Relaxed surfaces of BaB6 (Pm-3m)

Miller indices refer to the conventional cell with roughly a = 4.3 Å. A slab's termination, or an adsorbate's site, needn't be the most stable one. Unless it was free, the lattice is the bulk crystal's, which may come from another functional.

A (111) slab (30 B and 5 Ba atoms), relaxed in r2SCAN+rVV10:
35
Lattice="6.0249 0 0 3.0124 5.2177 0 0 0 26.6493" pbc="T T F"
B 6.025 0.941 8.149
B 3.828 4.747 8.149
B 8.222 4.747 8.149
Ba 3.012 1.739 8.177
B 6.025 2.458 8.868
B 5.141 3.989 8.868
B 6.909 3.989 8.868
B 5.136 2.965 10.342
B 6.914 2.965 10.342
B 6.025 4.505 10.342
Ba 0 0 10.964
B 3.012 0.713 11.344
B 2.124 2.252 11.344
B 3.901 2.252 11.344
B 2.123 1.226 12.804
B 3.902 1.226 12.804
B 3.012 2.766 12.804
Ba 6.025 3.478 13.325
B 0.89 0.514 13.845
B 5.135 0.514 13.845
B 3.012 4.191 13.845
B 6.025 1.026 15.305
B 3.901 4.705 15.305
B 8.149 4.705 15.305
Ba 3.012 1.739 15.685
B 6.025 2.452 16.307
B 5.136 3.992 16.307
B 6.914 3.992 16.307
B 5.141 2.968 17.781
B 6.909 2.968 17.781
B 6.025 4.499 17.781
Ba 0 0 18.472
B 3.012 0.798 18.5
B 2.197 2.21 18.5
B 3.828 2.21 18.5

A (100) slab (48 B and 8 Ba atoms), relaxed in r2SCAN+rVV10:
56
Lattice="6.0249 0 0 0 6.0249 0 0 0 32.841" pbc="T T F"
Ba 0 0 7.948
B 3.012 0 8.912
B 0 3.012 8.912
B 2.118 0.911 10.056
B 3.907 0.911 10.056
B 0.911 2.118 10.056
B 5.114 2.118 10.056
B 0.911 3.907 10.056
B 5.114 3.907 10.056
B 2.118 5.114 10.056
B 3.907 5.114 10.056
B 3.012 0 11.276
B 0 3.012 11.276
Ba 0 0 12.174
Ba 3.012 3.012 12.157
B 3.012 0 13.049
B 0 3.012 13.049
B 2.123 0.889 14.294
B 3.902 0.889 14.294
B 0.889 2.123 14.294
B 5.136 2.123 14.294
B 0.889 3.902 14.294
B 5.136 3.902 14.294
B 2.123 5.136 14.294
B 3.902 5.136 14.294
B 3.012 0 15.543
B 0 3.012 15.543
Ba 0 0 16.421
Ba 3.012 3.012 16.42
B 3.012 0 17.298
B 0 3.012 17.298
B 2.123 0.889 18.547
B 3.902 0.889 18.547
B 0.889 2.123 18.547
B 5.136 2.123 18.547
B 0.889 3.902 18.547
B 5.136 3.902 18.547
B 2.123 5.136 18.547
B 3.902 5.136 18.547
B 3.012 0 19.792
B 0 3.012 19.792
Ba 0 0 20.684
Ba 3.012 3.012 20.667
B 3.012 0 21.565
B 0 3.012 21.565
B 2.102 0.894 22.785
B 3.923 0.894 22.785
B 0.894 2.102 22.785
B 5.13 2.102 22.785
B 0.894 3.923 22.785
B 5.13 3.923 22.785
B 2.102 5.13 22.785
B 3.923 5.13 22.785
B 3.012 0 23.929
B 0 3.012 23.929
Ba 3.012 3.012 24.893

A (110) slab (48 B and 8 Ba atoms), relaxed in r2SCAN+rVV10:
56
Lattice="6.0249 0 0 0 8.5205 0 0 0 27.8498" pbc="T T F"
Ba 3.012 4.26 7.926
B 0 3.477 8.163
B 0 5.043 8.163
B 0.773 2.247 9.01
B 5.252 2.247 9.01
B 0.773 6.274 9.01
B 5.252 6.274 9.01
B 2.152 2.145 9.988
B 3.873 2.145 9.988
B 2.152 6.376 9.988
B 3.873 6.376 9.988
Ba 0 0 10.815
B 3.012 0.867 10.87
B 3.012 3.393 10.911
B 3.012 5.128 10.911
B 3.012 7.654 10.87
Ba 0 4.26 11.095
B 2.124 2.128 11.778
B 3.9 2.128 11.778
B 2.124 6.393 11.778
B 3.9 6.393 11.778
B 0.888 2.126 13.036
B 5.137 2.126 13.036
B 0.888 6.394 13.036
B 5.137 6.394 13.036
Ba 3.012 0 13.897
B 0 0.876 13.911
B 0 3.384 13.938
B 0 5.136 13.938
B 0 7.644 13.911
Ba 3.012 4.26 13.952
B 0.888 2.134 14.814
B 5.137 2.134 14.814
B 0.888 6.387 14.814
B 5.137 6.387 14.814
B 2.124 2.133 16.072
B 3.9 2.133 16.072
B 2.124 6.388 16.072
B 3.9 6.388 16.072
Ba 0 0 16.755
B 3.012 0.868 16.939
B 3.012 7.653 16.939
B 3.012 3.394 16.98
Ba 0 4.26 17.035
B 3.012 5.127 16.98
B 2.152 2.115 17.862
B 3.873 2.115 17.862
B 2.152 6.405 17.862
B 3.873 6.405 17.862
B 0.773 2.013 18.84
B 5.252 2.013 18.84
B 0.773 6.507 18.84
B 5.252 6.507 18.84
B 0 0.783 19.687
B 0 7.737 19.687
Ba 3.012 0 19.924

A (211) slab (72 B and 12 Ba atoms), relaxed in r2SCAN+rVV10:
84
Lattice="6.0249 0 0 0 14.7579 0 0 0 26.2354" pbc="T T F"
Ba 0 0.145 7.887
B 3.012 0.536 8.684
B 0.827 2.944 8.68
B 5.198 2.944 8.68
B 0.861 10.49 8.727
B 5.164 10.49 8.727
B 3.012 8.15 8.854
B 0 11.791 9.004
B 2.117 1.96 9.081
B 3.908 1.96 9.081
B 0 4.254 9.125
B 2.04 9.425 9.1
B 3.985 9.425 9.1
Ba 3.012 4.919 9.463
Ba 3.012 12.376 9.541
B 2.116 0.525 10.184
B 3.909 0.525 10.184
B 2.059 7.892 10.171
B 3.966 7.892 10.171
B 0 5.456 10.318
B 0 12.883 10.326
B 3.012 1.958 10.649
B 3.012 9.314 10.618
B 0.881 6.88 10.854
B 5.144 6.88 10.854
B 0.895 14.291 10.884
B 5.13 14.291 10.884
Ba 0 2.445 11.49
Ba 0 9.816 11.477
B 0.893 5.436 11.87
B 5.132 5.436 11.87
B 0.889 12.817 11.866
B 5.136 12.817 11.866
B 3.012 2.987 12.092
B 3.012 10.349 12.101
B 0 6.883 12.387
B 0 14.263 12.405
B 2.123 4.422 12.599
B 3.902 4.422 12.599
B 2.123 11.799 12.591
B 3.902 11.799 12.591
Ba 3.012 0.019 13.121
Ba 3.012 7.36 13.114
B 2.123 2.957 13.636
B 3.902 2.957 13.636
B 2.123 10.338 13.644
B 3.902 10.338 13.644
B 0 0.496 13.848
B 0 7.874 13.83
B 3.012 4.392 14.144
B 3.012 11.788 14.135
B 0.893 1.943 14.365
B 5.132 1.943 14.365
B 0.889 9.32 14.369
B 5.136 9.32 14.369
Ba 0 4.934 14.745
Ba 0 12.321 14.758
B 0.881 0.499 15.381
B 5.144 0.499 15.381
B 0.895 7.846 15.352
B 5.13 7.846 15.352
B 3.012 5.421 15.587
B 3.012 12.823 15.618
B 0 1.923 15.917
B 0 9.254 15.91
B 2.116 6.854 16.052
B 3.909 6.854 16.052
B 2.059 14.245 16.065
B 3.966 14.245 16.065
Ba 3.012 9.761 16.694
Ba 3.012 2.46 16.773
B 0 3.125 17.111
B 2.04 12.712 17.135
B 3.985 12.712 17.135
B 2.117 5.419 17.154
B 3.908 5.419 17.154
B 0 10.346 17.231
B 3.012 13.987 17.382
B 0.861 11.647 17.509
B 5.164 11.647 17.509
B 0.827 4.435 17.555
B 5.198 4.435 17.555
B 3.012 6.843 17.552
Ba 0 7.234 18.348
